Relaxed structures from a DFT study of a Ga vacancy near the interface of Al2O3 on GaN(0001)

They can include metastable forms and reference structures, such as a clean host or a free molecule. Learned potentials proposed many of the starting structures, and made any amorphous part.

A periodic cell (Al52Ga74H4N75O79, charge +3), relaxed in HSE06:
284
Lattice="11.4785 0 0 -0.4415 11.47 0 -0.3313 -0.3754 23.6772" pbc="T T T"
N 5.561 3.235 0.001
N 0.789 10.097 0.043
N 8.724 2.461 0.126
N 2.503 4.005 0.09
N 10.948 4.765 0.11
N 7.814 5.483 0.054
N 6.517 0.173 0.243
N 0.326 1.666 0.222
N 4.719 6.267 0.194
N 1.682 7.047 0.247
N 6.918 8.554 0.16
N 3.869 9.36 0.208
N 9.142 10.909 0.287
N 10.014 7.821 0.407
Ga 5.131 1.482 0.669
Ga 2.147 2.198 0.703
Ga 7.316 3.719 0.661
Ga 9.535 5.91 0.734
Ga 8.273 0.742 0.84
Ga 10.468 2.988 0.756
Ga 4.286 4.465 0.75
Ga 1.209 5.24 0.799
Ga 6.521 6.745 0.764
Ga 3.462 7.571 0.839
Ga 0.391 8.368 0.758
Ga 8.601 9.144 0.828
Ga 5.628 9.837 0.817
Ga 2.526 10.633 0.757
Ga 10.96 11.32 0.811
N 5.156 1.43 2.677
N 2.095 2.212 2.693
N 10.5 2.952 2.729
N 7.369 3.714 2.683
N 4.278 4.494 2.728
N 9.575 5.961 2.743
N 6.494 6.785 2.742
N 0.331 8.321 2.733
N 8.277 0.687 2.78
N 1.204 5.304 2.784
N 3.38 7.568 2.805
Ga 10.016 7.781 2.796
N 8.681 9.101 2.801
N 5.628 9.857 2.765
N 2.492 10.605 2.76
N 10.96 11.328 2.788
Ga 3.405 0.932 3.349
Ga 5.604 3.207 3.319
Ga 7.787 5.481 3.327
Ga 6.49 0.19 3.358
Ga 0.355 1.671 3.357
Ga 8.713 2.483 3.35
Ga 2.524 3.991 3.367
Ga 10.936 4.724 3.363
Ga 4.72 6.271 3.36
Ga 1.61 7.09 3.442
Ga 6.915 8.56 3.376
Ga 3.855 9.365 3.373
Ga 9.167 10.891 3.373
Ga 0.772 10.036 3.452
N 6.527 0.195 5.316
N 3.385 0.916 5.316
N 0.368 1.593 5.325
N 8.747 2.489 5.319
N 5.598 3.224 5.29
N 2.483 4.055 5.336
N 10.946 4.727 5.326
N 7.805 5.517 5.292
N 4.706 6.316 5.321
N 6.96 8.574 5.329
N 3.897 9.378 5.323
N 9.199 10.88 5.329
N 1.503 7.337 5.508
N 0.811 9.772 5.51
Ga 4.283 4.515 5.938
Ga 8.276 0.731 5.965
Ga 5.163 1.441 5.955
Ga 2.097 2.217 5.99
Ga 10.539 2.873 5.986
Ga 7.347 3.694 5.951
Ga 1.172 5.34 6.033
Ga 6.488 6.794 5.967
Ga 3.433 7.637 5.992
N 0.501 8.366 6.047
Ga 5.618 9.906 5.97
Ga 2.578 10.597 6.016
Ga -0.511 11.279 6.034
Ga 9.501 5.648 6.061
Ga 8.503 9.322 6.069
N 0.469 8.351 7.594
N 8.326 0.674 7.903
N 5.203 1.459 7.892
N 2.115 2.215 7.936
N 10.545 2.954 7.928
N 7.437 3.752 7.888
N 4.329 4.521 7.87
N 9.631 6.02 7.884
N 6.564 6.818 7.89
N 3.485 7.597 7.912
N 8.797 9.094 7.895
N 5.68 9.89 7.901
N 2.593 10.65 7.934
N -0.043 -0.102 7.951
N 1.23 5.284 7.961
Ga 5.65 3.242 8.515
Ga 4.794 6.296 8.511
Ga 1.74 7.072 8.524
Ga 10.145 7.805 8.456
Ga 6.983 8.604 8.55
Ga 6.54 0.217 8.571
Ga 3.454 0.958 8.602
Ga 0.38 1.675 8.649
Ga 8.759 2.463 8.553
Ga 2.594 3.988 8.557
Ga 10.944 4.736 8.61
Ga 7.837 5.534 8.589
Ga 3.914 9.384 8.572
Ga 0.857 10.105 8.567
Ga 9.23 10.912 8.608
N 5.658 3.266 10.426
N 4.811 6.325 10.417
N 10.132 7.769 10.416
N 7.024 8.673 10.45
N 6.522 0.26 10.501
N 3.422 0.939 10.538
N 8.769 2.466 10.471
N 2.623 3.992 10.5
N 10.901 4.752 10.545
N 7.843 5.546 10.517
N 1.721 7.054 10.491
N 3.893 9.39 10.485
N 0.83 10.009 10.518
N 9.247 10.893 10.519
N 0.369 1.641 10.621
Ga 1.252 5.239 10.999
Ga 7.417 3.725 11.064
Ga 4.403 4.561 11.087
Ga 6.534 6.876 11.097
Ga 3.52 7.602 11.08
Ga 8.822 9.105 11.064
Ga 5.668 9.94 11.089
Ga 8.309 0.684 11.185
Ga 5.175 1.53 11.173
Ga 2.149 2.227 11.215
Ga 10.499 2.934 11.166
Ga 0.371 8.244 11.235
Ga 2.566 10.62 11.209
Ga 9.571 6.043 11.258
Ga -0.473 11.271 11.293
H 8.376 0.631 12.718
O 1.109 5.057 12.817
O 6.614 7.414 12.837
O 4.816 1.937 12.933
O 7.336 3.367 12.869
O 4.802 4.784 12.918
O 3.915 7.526 12.871
O 9.13 8.947 12.877
O 5.348 10.031 12.883
O 1.857 2.483 13.034
O 10.414 3.025 13.079
O 9.069 6.153 13.102
O 0.252 7.85 13.113
O -0.205 10.71 13.072
O 2.568 10.83 13.076
Al 8.176 7.694 13.667
Al 5.618 3.301 13.756
Al 0.531 3.618 13.793
Al 5.319 8.422 13.817
Al 8.737 2.917 13.901
Al 4.075 6.093 13.903
Al 0.871 6.399 13.936
Al 4.167 10.938 13.953
Al 10.6 9.214 14.065
Al 1.153 11.115 14.329
Al 2.854 2.389 14.522
O 8.681 1.341 14.749
O 2.472 6.199 14.729
O -0.253 5.249 14.822
O 6.994 8.649 14.841
Al 9.367 5.751 14.9
O 5.566 0.496 15.013
O 4.139 3.574 14.99
O 4.276 9.456 14.973
O 5.106 6.896 15.055
O 9.644 7.634 15.084
O 3.088 0.721 15.183
O 0.457 0.761 15.217
O 6.689 2.993 15.218
O 8.988 4.05 15.176
O 0.706 9.572 15.212
O 9.46 10.27 15.189
O 1.377 3.14 15.343
Al 10.176 0.526 15.382
Al 7.054 1.19 15.594
O 7.555 5.975 15.667
Al 7.985 9.667 15.927
Al 6.523 7.354 16.124
Al 7.471 4.251 16.281
Al 4.534 0.854 16.5
Al 2.482 6.526 16.468
Al 0.647 2.028 16.648
Al -0.1 5.155 16.629
O 7.285 11.114 16.56
Al 4.333 3.963 16.718
Al 4.105 9.193 16.662
O 10.347 1.548 16.814
O 0.77 6.662 16.771
O 2.652 8.231 16.839
Al 0.963 8.957 16.86
O 9.775 5.842 16.974
Al 9.598 7.615 17.019
O 7.972 8.308 17.08
O 6.171 1.458 17.206
O 3.815 2.365 17.273
O 5.909 4.534 17.352
O 3.198 5.215 17.401
O 5.35 8.079 17.359
O 10.739 8.901 17.429
O 0.102 3.665 17.525
O 3.999 10.777 17.476
O 8.504 3.851 17.775
Al 9.513 2.463 18.033
Al 7.14 0.362 18.076
O 1.526 1.432 18.144
O 1.523 9.815 18.453
Al 9.058 5.371 18.714
O 8.496 1.171 18.758
Al 3.257 2.31 18.946
O 9.676 7.201 19.019
Al 5.059 7.688 19.062
Al 10.283 9.344 19.091
Al 1.539 -0.037 19.176
Al 5.866 4.641 19.17
O 5.913 10.795 19.265
O -0.632 11.056 19.279
Al 0.312 3.486 19.38
O 2.14 3.686 19.397
Al 2.903 5.336 19.374
O 4.624 6.02 19.416
O 1.619 6.65 19.443
O 8.702 10.123 19.447
Al 4.095 10.656 19.369
O 10.547 2.228 19.48
O 3.735 8.82 19.452
O 3.381 0.594 19.612
O 10.67 4.955 19.556
Al 1.922 8.452 19.647
Al 9.87 0.528 19.693
O 4.795 3.274 19.67
O 7.506 5.206 19.714
Al -0.239 6.69 19.864
Al 7.111 9.688 19.887
O 6.476 8.1 19.966
O 0.074 8.53 20.106
O 1.563 -0.293 21.135
O 0.524 3.599 21.325
O 3.011 5.159 21.32
O 9.326 0.651 21.429
O 6.711 2.095 21.377
O 3.963 10.623 21.35
Al 5.212 2.945 21.525
O 2.012 8.632 21.479
O 3.398 2.281 21.577
O 8.93 3.864 21.606
O 5.771 4.775 21.562
Al 7.564 5.124 21.623
O 10.767 6.345 21.622
Al 3.144 0.453 21.664
Al 0.46 9.588 21.748
O 7.229 9.754 21.665
Al 2.224 3.641 21.847
O 7.999 6.914 21.779
O 4.805 7.641 21.775
O 10.018 9.244 21.833
Al 8.327 2.141 21.905
Al 10.591 4.519 21.855
Al 6.601 8.067 21.881
Al 4.449 5.898 21.994
Al 3.635 9.001 22.007
Al 8.759 10.485 22.122
Al 9.598 7.525 22.204
H 6.216 -0.23 22.9
H -0.024 1.258 22.88
H 1.379 6.681 22.906
N 3.067 0.508 23.673

A periodic cell (Al52Ga74H4N75O79, charge +2, net moment 1 μB), relaxed in HSE06:
284
Lattice="11.4785 0 0 -0.4415 11.47 0 -0.3313 -0.3754 23.6772" pbc="T T T"
N 5.591 3.271 -0.001
N 8.739 2.476 0.129
N 2.521 4.046 0.092
N 7.867 5.527 0.087
N 0.804 10.123 0.054
N 6.541 0.188 0.249
N 0.338 1.716 0.204
N 10.953 4.817 0.154
N 4.738 6.299 0.209
N 6.976 8.574 0.192
N 3.901 9.383 0.217
N 1.67 7.103 0.308
N 10.063 7.857 0.335
N 9.164 10.903 0.312
Ga 5.166 1.511 0.665
Ga 2.163 2.231 0.689
Ga 7.355 3.762 0.678
Ga 2.549 10.663 0.743
Ga 10.472 3.033 0.767
Ga 4.31 4.494 0.758
Ga 1.221 5.277 0.82
Ga 9.58 6.034 0.829
Ga 6.552 6.771 0.792
Ga 5.672 9.845 0.836
Ga 10.978 11.367 0.8
Ga 8.303 0.749 0.853
Ga 3.468 7.599 0.85
Ga 0.349 8.421 0.86
Ga 8.698 9.098 0.914
N 5.204 1.472 2.667
N 2.116 2.252 2.671
N 10.497 3 2.724
N 7.406 3.757 2.693
N 4.304 4.522 2.732
N 2.554 10.672 2.726
N 8.298 0.7 2.788
N 1.213 5.327 2.798
N 9.628 6.067 2.817
N 6.515 6.81 2.766
N 3.388 7.587 2.824
N 0.373 8.447 2.834
N 5.657 9.863 2.785
N 10.968 11.415 2.757
N 8.763 9.086 2.875
Ga 3.449 0.996 3.322
Ga 0.361 1.746 3.342
Ga 5.645 3.246 3.329
Ga 6.513 0.204 3.361
Ga 8.724 2.498 3.365
Ga 2.547 4.021 3.357
Ga 10.931 4.757 3.397
Ga 7.836 5.525 3.365
Ga 4.742 6.3 3.373
Ga 1.604 7.116 3.42
Ga 10.137 7.834 3.416
Ga 6.971 8.58 3.419
Ga 3.868 9.389 3.365
Ga 9.196 10.905 3.389
Ga 0.829 10.226 3.491
N 6.529 0.177 5.314
N 3.433 0.984 5.283
N 0.364 1.712 5.301
N 8.729 2.456 5.326
N 5.634 3.25 5.296
N 2.522 4.038 5.322
N 7.842 5.542 5.325
N 4.679 6.341 5.335
N 3.813 9.383 5.32
N 9.261 10.862 5.341
N 10.914 4.7 5.351
N 7.03 8.586 5.368
N 1.319 7.165 5.535
N 10.408 7.754 5.534
Ga 5.199 1.457 5.942
Ga 4.304 4.518 5.937
Ga 2.462 10.682 5.881
Ga -0.426 11.375 5.91
Ga 8.305 0.665 5.956
Ga 2.11 2.229 5.963
Ga 10.489 2.913 5.988
Ga 7.397 3.73 5.956
Ga 1.154 5.186 6.035
Ga 9.601 5.925 6.011
Ga 6.504 6.809 5.964
Ga 3.37 7.636 5.995
Ga 8.81 9.119 6.018
Ga 5.636 9.876 5.954
N 0.219 7.853 6.148
N 0.283 8.105 7.544
N 2.503 10.594 7.837
N 8.292 0.633 7.9
N 5.166 1.424 7.882
N 2.089 2.174 7.916
N 10.506 2.901 7.939
N 7.399 3.707 7.9
N 4.299 4.492 7.872
N 9.577 5.946 7.928
N 6.522 6.793 7.897
N 3.399 7.554 7.903
N 8.76 9.059 7.926
N 5.616 9.858 7.888
N -0.508 11.325 7.871
N 1.189 5.191 7.97
Ga 6.505 0.18 8.55
Ga 8.721 2.417 8.547
Ga 5.619 3.207 8.508
Ga 4.756 6.273 8.498
Ga 1.679 6.969 8.527
Ga 10.002 7.714 8.539
Ga 6.952 8.595 8.519
Ga 3.849 9.354 8.52
Ga 0.792 10.086 8.525
Ga 3.415 0.908 8.556
Ga 0.349 1.635 8.615
Ga 2.574 3.934 8.559
Ga 10.879 4.684 8.615
Ga 7.8 5.487 8.576
Ga 9.195 10.859 8.561
N 5.617 3.23 10.426
N 4.765 6.297 10.408
N 6.975 8.65 10.437
N 3.839 9.357 10.444
N 6.479 0.229 10.486
N 3.385 0.892 10.503
N 8.732 2.426 10.474
N 2.592 3.949 10.501
N 7.794 5.511 10.523
N 1.671 7.006 10.486
N 10.073 7.724 10.471
N 0.784 9.953 10.472
N 9.217 10.859 10.491
N 0.338 1.594 10.599
N 10.862 4.707 10.562
Ga 1.212 5.187 11.001
Ga 7.38 3.688 11.054
Ga 4.369 4.532 11.083
Ga 6.493 6.854 11.08
Ga 3.474 7.572 11.062
Ga 8.767 9.085 11.065
Ga 5.615 9.91 11.065
Ga 8.273 0.641 11.168
Ga 5.133 1.494 11.159
Ga 2.115 2.18 11.193
Ga 10.466 2.886 11.157
Ga 0.324 8.197 11.232
Ga 2.524 10.58 11.178
Ga 9.52 5.993 11.273
Ga -0.515 11.228 11.264
H 8.328 0.559 12.702
O 1.107 5.021 12.825
O 6.57 7.401 12.826
O 4.768 1.915 12.928
O 7.309 3.333 12.864
O 4.772 4.764 12.917
O 3.87 7.509 12.858
O 9.087 8.928 12.88
O 5.287 10.017 12.863
O 1.834 2.438 13.017
O -0.231 10.663 13.041
O 2.528 10.81 13.045
O 10.397 2.992 13.077
O 9.03 6.13 13.117
O 0.232 7.818 13.114
Al 8.132 7.67 13.658
Al 5.599 3.277 13.75
Al 0.519 3.578 13.787
Al 5.277 8.417 13.805
Al 8.718 2.903 13.896
Al 4.047 6.082 13.897
Al 0.854 6.367 13.937
Al 4.121 10.943 13.953
Al 10.567 9.175 14.06
Al 1.122 11.088 14.288
Al 2.86 2.357 14.489
O 8.674 1.326 14.737
O 2.45 6.187 14.741
O -0.27 5.225 14.824
O 6.969 8.64 14.833
Al 9.35 5.745 14.909
O 5.566 0.479 15.005
O 4.134 3.544 14.988
O 5.081 6.892 15.044
O 4.241 9.45 14.968
O 9.648 7.63 15.079
O 0.444 0.742 15.182
O 3.1 0.687 15.153
O 6.68 2.976 15.213
O 8.975 4.035 15.171
O 0.696 9.566 15.202
O 9.447 10.251 15.178
O 1.382 3.105 15.329
Al 10.164 0.505 15.369
Al 7.052 1.173 15.589
O 7.531 5.961 15.644
Al 7.973 9.65 15.919
Al 6.505 7.342 16.112
Al 7.466 4.236 16.277
Al 4.54 0.841 16.499
Al 2.452 6.505 16.487
Al 0.646 1.993 16.635
Al -0.135 5.113 16.634
O 7.289 11.104 16.555
Al 4.337 3.949 16.714
Al 4.084 9.179 16.66
O 10.347 1.5 16.811
O 0.755 6.584 16.825
O 2.619 8.222 16.836
O 9.744 5.84 16.95
Al 0.967 9.022 16.868
Al 9.61 7.619 17.021
O 7.97 8.288 17.062
O 6.176 1.442 17.202
O 3.825 2.352 17.279
O 5.916 4.522 17.348
O 5.34 8.072 17.349
O 3.217 5.206 17.401
O 10.75 8.914 17.428
O 0.062 3.608 17.505
O 3.997 10.766 17.472
O 8.512 3.838 17.767
Al 9.55 2.464 18.023
Al 7.162 0.361 18.075
O 1.529 1.409 18.123
O 1.54 9.836 18.458
Al 9.063 5.371 18.7
O 8.511 1.183 18.753
Al 3.283 2.322 18.96
O 9.691 7.219 18.996
Al 5.076 7.699 19.064
Al 10.283 9.335 19.105
Al 1.542 -0.026 19.19
Al 5.887 4.652 19.169
O 5.92 10.807 19.264
O -0.626 11.048 19.302
Al 0.312 3.496 19.383
O 2.142 3.689 19.385
Al 2.931 5.337 19.378
O 4.649 6.029 19.407
O 1.658 6.655 19.448
O 3.746 8.827 19.444
O 8.696 10.129 19.407
Al 4.103 10.663 19.37
O 10.565 2.224 19.489
O 10.702 4.976 19.464
O 3.397 0.61 19.614
Al 9.872 0.524 19.697
O 4.805 3.298 19.674
O 7.526 5.211 19.711
Al 1.937 8.457 19.654
Al -0.212 6.684 19.831
Al 7.119 9.703 19.896
O 6.487 8.117 19.968
O 0.099 8.52 20.093
O 1.584 -0.276 21.138
O 0.53 3.646 21.329
O 3.048 5.169 21.317
O 3.977 10.635 21.345
O 9.326 0.652 21.433
O 6.729 2.123 21.369
Al 5.234 2.975 21.546
O 2.032 8.653 21.484
O 3.408 2.308 21.572
O 8.959 3.882 21.614
O 5.802 4.802 21.576
Al 7.597 5.149 21.646
O 10.779 6.339 21.58
Al 3.165 0.475 21.665
O 7.247 9.771 21.668
O 8.024 6.936 21.76
O 4.833 7.663 21.786
O 10.04 9.277 21.791
Al 0.477 9.606 21.765
Al 8.342 2.156 21.913
Al 2.235 3.671 21.856
Al 10.606 4.543 21.929
Al 6.633 8.085 21.91
Al 4.475 5.92 22.013
Al 3.656 9.018 22.02
Al 9.633 7.544 22.173
Al 8.773 10.492 22.156
H 6.246 -0.227 22.907
H -0.02 1.316 22.862
H 1.33 6.763 22.966
N 3.095 0.542 23.662

A periodic cell (Al52Ga74H4N75O79, charge +2, net moment 1 μB), relaxed in HSE06:
284
Lattice="11.4785 0 0 -0.4415 11.47 0 -0.3313 -0.3754 23.6772" pbc="T T T"
N 5.592 3.27 0
N 8.739 2.476 0.129
N 2.521 4.046 0.091
N 7.867 5.527 0.087
N 0.804 10.122 0.055
N 6.541 0.188 0.25
N 0.338 1.716 0.204
N 10.953 4.816 0.154
N 4.738 6.298 0.21
N 6.976 8.574 0.192
N 3.901 9.383 0.217
N 1.67 7.103 0.309
N 10.063 7.857 0.336
N 9.164 10.903 0.312
Ga 5.166 1.51 0.666
Ga 2.163 2.231 0.689
Ga 7.355 3.762 0.679
Ga 2.549 10.663 0.743
Ga 10.472 3.033 0.768
Ga 4.31 4.493 0.758
Ga 1.221 5.277 0.82
Ga 9.58 6.033 0.83
Ga 6.552 6.771 0.793
Ga 5.672 9.845 0.836
Ga 10.978 11.366 0.8
Ga 8.303 0.748 0.854
Ga 3.468 7.598 0.851
Ga 0.348 8.421 0.861
Ga 8.698 9.098 0.915
N 5.203 1.472 2.668
N 2.115 2.252 2.671
N 10.497 3 2.725
N 7.405 3.757 2.694
N 4.304 4.522 2.732
N 2.554 10.671 2.726
N 8.297 0.7 2.789
N 1.213 5.327 2.798
N 9.628 6.067 2.818
N 6.515 6.809 2.767
N 3.388 7.587 2.825
N 0.373 8.447 2.836
N 5.657 9.863 2.786
N 10.968 11.415 2.758
N 8.763 9.085 2.876
Ga 3.449 0.996 3.323
Ga 0.361 1.746 3.342
Ga 5.644 3.246 3.329
Ga 6.513 0.203 3.362
Ga 8.724 2.498 3.366
Ga 2.547 4.021 3.358
Ga 10.931 4.757 3.397
Ga 7.836 5.525 3.366
Ga 4.742 6.3 3.373
Ga 1.604 7.115 3.421
Ga 10.137 7.834 3.417
Ga 6.971 8.58 3.419
Ga 3.868 9.389 3.366
Ga 9.197 10.905 3.39
Ga 0.829 10.226 3.492
N 6.529 0.177 5.314
N 3.433 0.984 5.284
N 0.363 1.712 5.301
N 8.729 2.456 5.327
N 5.634 3.25 5.297
N 2.522 4.038 5.323
N 7.842 5.541 5.326
N 4.679 6.34 5.335
N 3.813 9.383 5.32
N 9.261 10.862 5.341
N 10.914 4.699 5.352
N 7.03 8.586 5.369
N 1.319 7.165 5.535
N 10.408 7.754 5.535
Ga 5.199 1.457 5.942
Ga 4.304 4.518 5.938
Ga 2.462 10.682 5.882
Ga -0.426 11.375 5.911
Ga 8.305 0.665 5.957
Ga 2.11 2.228 5.963
Ga 10.489 2.913 5.989
Ga 7.397 3.73 5.957
Ga 1.153 5.186 6.036
Ga 9.601 5.925 6.012
Ga 6.504 6.808 5.965
Ga 3.37 7.636 5.996
Ga 8.81 9.119 6.019
Ga 5.636 9.876 5.955
N 0.219 7.853 6.149
N 0.283 8.105 7.544
N 2.503 10.594 7.838
N 8.292 0.633 7.9
N 5.166 1.423 7.883
N 2.089 2.174 7.916
N 10.506 2.901 7.939
N 7.399 3.706 7.9
N 4.299 4.492 7.872
N 9.577 5.946 7.929
N 6.522 6.793 7.898
N 3.399 7.554 7.904
N 8.76 9.059 7.927
N 5.616 9.858 7.889
N -0.508 11.324 7.871
N 1.189 5.191 7.97
Ga 8.721 2.417 8.548
Ga 5.619 3.206 8.508
Ga 4.756 6.273 8.498
Ga 1.679 6.969 8.528
Ga 10.002 7.714 8.54
Ga 6.952 8.595 8.52
Ga 3.849 9.354 8.52
Ga 0.792 10.086 8.526
Ga 6.505 0.18 8.551
Ga 3.414 0.908 8.557
Ga 0.349 1.635 8.616
Ga 2.574 3.934 8.559
Ga 10.879 4.684 8.615
Ga 7.8 5.486 8.577
Ga 9.195 10.859 8.562
N 5.617 3.23 10.426
N 4.765 6.297 10.409
N 6.975 8.65 10.438
N 3.839 9.357 10.444
N 6.479 0.229 10.487
N 3.384 0.891 10.503
N 8.732 2.425 10.475
N 2.592 3.949 10.501
N 7.794 5.511 10.524
N 1.671 7.005 10.487
N 10.073 7.724 10.472
N 0.784 9.953 10.473
N 9.217 10.859 10.492
N 0.338 1.593 10.599
N 10.862 4.707 10.563
Ga 1.212 5.187 11.001
Ga 7.38 3.688 11.055
Ga 4.369 4.532 11.084
Ga 6.493 6.854 11.081
Ga 3.474 7.572 11.062
Ga 8.767 9.084 11.066
Ga 5.615 9.91 11.065
Ga 8.272 0.641 11.168
Ga 5.133 1.493 11.159
Ga 2.114 2.18 11.192
Ga 10.466 2.886 11.158
Ga 0.323 8.196 11.233
Ga 2.523 10.58 11.179
Ga 9.521 5.993 11.274
Ga -0.515 11.227 11.264
H 8.327 0.558 12.703
O 1.107 5.021 12.825
O 6.571 7.401 12.827
O 4.765 1.916 12.929
O 7.309 3.331 12.864
O 4.773 4.765 12.917
O 3.871 7.51 12.858
O 9.087 8.928 12.881
O 5.287 10.018 12.863
O 1.834 2.437 13.015
O -0.231 10.663 13.042
O 2.528 10.809 13.046
O 10.398 2.992 13.077
O 9.03 6.13 13.118
O 0.232 7.817 13.114
Al 8.132 7.67 13.658
Al 5.599 3.277 13.75
Al 0.521 3.577 13.787
Al 5.278 8.418 13.805
Al 8.719 2.903 13.896
Al 4.049 6.083 13.897
Al 0.855 6.367 13.936
Al 4.12 10.944 13.953
Al 10.567 9.175 14.06
Al 1.123 11.086 14.29
Al 2.862 2.355 14.486
O 8.675 1.327 14.738
O 2.452 6.186 14.74
O -0.269 5.226 14.825
O 6.969 8.641 14.833
Al 9.351 5.745 14.909
O 5.567 0.48 15.005
O 4.135 3.544 14.988
O 5.081 6.893 15.045
O 4.242 9.452 14.968
O 9.648 7.631 15.079
O 0.446 0.74 15.185
O 3.102 0.685 15.152
O 6.68 2.977 15.213
O 8.975 4.036 15.17
O 0.696 9.563 15.202
O 9.448 10.253 15.178
O 1.385 3.103 15.327
Al 10.165 0.506 15.37
Al 7.053 1.173 15.589
O 7.532 5.962 15.646
Al 7.974 9.651 15.918
Al 6.506 7.343 16.112
Al 7.466 4.237 16.276
Al 4.541 0.842 16.499
Al 2.455 6.507 16.485
Al 0.649 1.996 16.634
Al -0.131 5.12 16.635
O 7.289 11.104 16.555
Al 4.336 3.949 16.713
Al 4.086 9.181 16.66
O 10.349 1.507 16.809
O 0.756 6.596 16.82
O 2.624 8.222 16.836
Al 0.966 9.012 16.866
O 9.745 5.841 16.95
Al 9.609 7.62 17.021
O 7.969 8.289 17.062
O 6.177 1.443 17.202
O 3.825 2.352 17.279
O 5.915 4.522 17.347
O 5.341 8.073 17.349
O 3.215 5.206 17.4
O 10.748 8.915 17.428
O 0.073 3.614 17.504
O 3.998 10.767 17.473
O 8.512 3.84 17.767
Al 9.546 2.464 18.023
Al 7.161 0.36 18.075
O 1.53 1.411 18.125
O 1.539 9.833 18.456
Al 9.063 5.371 18.699
O 8.511 1.181 18.753
Al 3.283 2.321 18.96
O 9.69 7.219 18.997
Al 5.076 7.699 19.064
Al 10.284 9.337 19.105
Al 1.542 -0.028 19.187
Al 5.887 4.652 19.168
O 5.921 10.806 19.264
O -0.625 11.049 19.301
Al 0.313 3.497 19.381
O 2.143 3.688 19.388
Al 2.931 5.337 19.378
O 4.649 6.029 19.406
O 1.657 6.654 19.447
O 3.746 8.827 19.445
O 8.697 10.129 19.408
Al 4.104 10.663 19.37
O 10.564 2.225 19.486
O 10.702 4.976 19.464
O 3.397 0.609 19.614
Al 9.873 0.525 19.697
O 4.806 3.297 19.675
O 7.526 5.21 19.711
Al 1.937 8.457 19.654
Al -0.213 6.685 19.831
Al 7.12 9.702 19.896
O 6.487 8.116 19.968
O 0.098 8.52 20.093
O 1.584 -0.278 21.137
O 0.529 3.646 21.328
O 3.048 5.17 21.317
O 3.978 10.635 21.346
O 9.327 0.652 21.433
O 6.729 2.123 21.37
Al 5.234 2.975 21.546
O 2.032 8.652 21.485
O 3.408 2.307 21.572
O 8.959 3.881 21.614
O 5.801 4.802 21.577
Al 7.597 5.149 21.646
O 10.779 6.338 21.58
Al 3.165 0.474 21.665
O 7.247 9.771 21.669
O 8.024 6.936 21.76
O 4.833 7.662 21.787
O 10.04 9.277 21.793
Al 0.477 9.606 21.765
Al 8.342 2.156 21.914
Al 2.235 3.671 21.855
Al 10.606 4.542 21.929
Al 6.633 8.084 21.91
Al 4.475 5.92 22.014
Al 3.656 9.017 22.02
Al 9.633 7.545 22.174
Al 8.773 10.492 22.156
H 6.247 -0.227 22.908
H -0.02 1.316 22.862
H 1.33 6.763 22.967
N 3.095 0.542 23.662
